Relaxed structures: Zn0.375Cd0.625S/AlP0.75Sb0.25 on GaAs(110)

Each layer is strained to the substrate's lattice, and an alloy is one quasirandom cell.

A superlattice of the two layers (Al32Cd20P24S32Sb8Zn12), relaxed in r2SCAN:
128
Lattice="7.9917 0 0 0 11.302 0 0 0 32.0103" pbc="T T T"
Zn 0.037 0.13 0.837
S 6.031 4.232 0.943
S 6.158 9.931 0.939
S 1.965 4.128 1.015
Zn 3.966 5.497 0.978
S 1.844 9.915 0.959
Zn 0.033 5.549 1.076
Cd 3.982 11.283 1.107
S 0.112 1.303 2.876
S 4.008 6.764 2.937
Cd 1.959 8.23 2.869
Cd 6.055 8.262 2.901
Zn 1.938 2.747 3.003
Cd 6.035 2.732 2.981
S 3.87 1.461 3.14
S 0.01 6.657 3.131
S 1.997 9.641 4.972
S 5.997 9.722 4.992
Cd 0.042 11.231 5.015
S 1.857 3.95 5.066
S 6.096 4.144 5.051
Zn 0.032 5.412 5.119
Cd 3.923 5.432 5.088
Cd 3.956 11.205 5.117
S 3.879 1.419 7.121
Zn 1.959 2.737 7.117
Cd 6.041 2.715 7.109
S 0.015 6.658 7.107
Cd 1.954 8.264 7.073
Cd 6.049 8.272 7.077
S 0.123 1.276 7.172
S 3.992 6.798 7.213
S 1.992 4.077 9.089
S 5.987 4.264 9.085
Zn 0.034 5.418 9.11
Zn 3.95 5.43 9.096
S 1.876 9.796 9.072
S 6.125 9.861 9.071
Zn 0.042 11.219 9.073
Cd 3.971 11.203 9.138
S 0.126 1.288 10.97
S 3.991 6.777 10.99
Cd 6.05 8.25 11.049
S 3.877 1.425 11.149
Zn 1.96 2.746 11.063
Cd 6.04 2.715 11.054
S 0.016 6.636 11.12
Cd 1.952 8.246 11.056
S 1.865 3.921 13.133
S 6.096 4.111 13.134
Zn 0.032 5.386 13.12
Cd 3.927 5.404 13.118
S 1.988 9.658 13.124
S 5.999 9.737 13.094
Cd 0.036 11.241 13.121
Cd 3.957 11.21 13.162
S -0.001 6.753 15.077
S 3.875 1.371 15.245
S 4 6.855 15.219
S 0.098 1.332 15.277
Zn 1.969 2.84 15.282
Cd 5.996 2.846 15.309
Cd 1.959 8.406 15.326
Cd 6.034 8.444 15.292
Al 3.963 0.058 17.137
P 1.996 4.317 17.128
Al 0.014 5.658 17.11
Al 0.023 0.044 17.194
P 5.986 4.412 17.245
Al 3.972 5.679 17.18
P 1.995 10.047 17.207
P 5.988 10.075 17.208
P 0.026 7.263 18.898
P 0.022 1.526 19.042
P 3.967 1.527 18.972
Al 5.993 2.799 18.962
Al 1.989 2.914 19.049
P 3.96 7.256 18.992
Al 1.984 8.635 19.085
Al 6.001 8.602 19.084
Al 3.999 0.063 20.843
Al 0.135 5.84 20.786
Al 3.841 5.795 20.865
Al 7.989 0.185 21.021
P 1.961 4.343 20.969
Sb 6.011 4.356 21.022
P 1.971 10.09 21
P 6.021 10.077 20.989
Sb 3.982 1.534 23.009
Al 1.866 3.079 23.036
Sb 0.022 7.229 23.007
Sb 3.974 7.236 23.038
Al 5.996 8.862 23.038
P 0.036 1.524 23.061
Al 1.997 8.898 23.063
Al 6.15 2.966 23.211
Al 0.024 0.151 25.047
Al 3.982 0.036 25.14
P 1.978 4.342 25.09
P 6.018 4.348 25.126
P 1.974 10.083 25.101
P 6.023 10.075 25.094
Al 0.009 5.707 25.162
Al 3.99 5.681 25.153
Al 5.993 2.784 26.903
P 0.024 1.526 26.975
P 3.972 1.514 26.96
Al 1.994 2.899 27.001
P 3.974 7.25 26.967
P 0.027 7.258 26.955
Al 1.982 8.619 26.974
Al 6.017 8.59 26.998
Al 4.003 0.046 28.812
Al 0.146 5.837 28.819
Al 0.005 0.17 28.934
P 1.976 4.35 28.926
Sb 6.004 4.379 28.944
Al 3.84 5.832 28.864
P 1.974 10.069 28.91
P 6.029 10.057 28.918
P 0.043 1.509 30.948
Sb 3.986 1.543 30.933
Al 1.866 3.022 30.945
Al 1.976 8.834 30.95
Al 6.029 8.78 30.938
Al 6.161 2.914 31.078
Sb 0.038 7.152 31.066
Sb 3.972 7.216 31.072
